Relaxed point defects in Fe9Co7 (Pm-3m)

Each is one defect in a periodic cell, named by the atoms that it adds and removes. Nearby atoms may have rearranged, and its site needn't be the most stable one. Unless it was free, the lattice is the bulk crystal's, which may come from another functional.

One interstitial Ga atom (Co28Fe36Ga, net moment 151.5 μB), relaxed in r2SCAN with the lattice free:
65
Lattice="-5.7325 -5.7579 -5.7669 -5.6632 -5.7596 5.6991 -5.6623 5.757 5.6973" pbc="T T T"
Fe -7.109 -4.352 -4.313
Co -8.53 -5.772 -2.885
Co -8.536 -2.885 -2.914
Co -5.573 -3.03 -2.771
Fe -9.967 -7.197 -1.471
Fe -9.95 -4.321 -1.477
Fe -4.275 -4.283 -1.483
Fe -9.939 -1.444 -1.49
Fe -7.113 -4.335 -1.448
Fe -7.098 -1.441 -1.361
Fe -4.221 -1.442 -1.418
Co -11.354 -2.871 -0.052
Fe -11.354 -0.013 -0.052
Co -8.523 -5.765 -0.034
Co -8.518 -2.885 -0.035
Co -5.666 -2.877 -0.001
Co -2.802 -2.812 0.01
Co -2.804 -0.068 0.01
Co -8.519 0.003 -0.036
Fe -5.668 -0.008 -0.002
Fe -9.875 -7.204 1.393
Fe -12.776 -4.283 1.389
Fe -9.928 -4.313 1.371
Fe -7.085 -4.325 1.4
Fe -12.769 -1.443 1.388
Fe -9.924 -1.442 1.397
Fe -7.089 -1.443 1.4
Fe -4.231 -1.444 1.438
Fe -9.925 1.434 1.374
Fe -7.087 1.445 1.399
Fe -4.255 -4.268 1.461
Fe -4.257 1.39 1.464
Ga -12.332 -7.199 1.935
Co -14.201 -5.756 2.788
Co -8.483 -5.771 2.82
Co -14.193 -2.866 2.813
Co -11.335 -2.86 2.825
Co -8.508 -2.911 2.803
Co -5.64 -2.896 2.834
Co -11.334 -0.023 2.825
Co -8.506 0.024 2.806
Co -5.643 0.012 2.834
Co -5.648 2.878 2.846
Co -11.23 -5.607 2.924
Fe -7.043 -1.451 4.072
Fe -7.048 -4.367 4.241
Fe -15.611 -4.317 4.22
Fe -12.778 -4.304 4.249
Fe -9.937 -4.349 4.215
Fe -12.755 -1.445 4.244
Fe -7.043 1.492 4.239
Fe -9.859 -1.447 4.294
Fe -7.053 4.317 4.263
Co -8.609 -3.297 5.612
Co -8.603 0.423 5.602
Co -14.186 -2.876 5.662
Co -11.34 -2.9 5.675
Co -5.671 -2.885 5.707
Fe -11.334 0.009 5.673
Fe -5.678 -0.022 5.715
Fe -7.917 -1.434 6.086
Fe -12.741 -1.445 7.097
Fe -9.984 -1.449 7.127
Co -14.143 -2.871 8.52
Co -11.31 -0.003 8.543
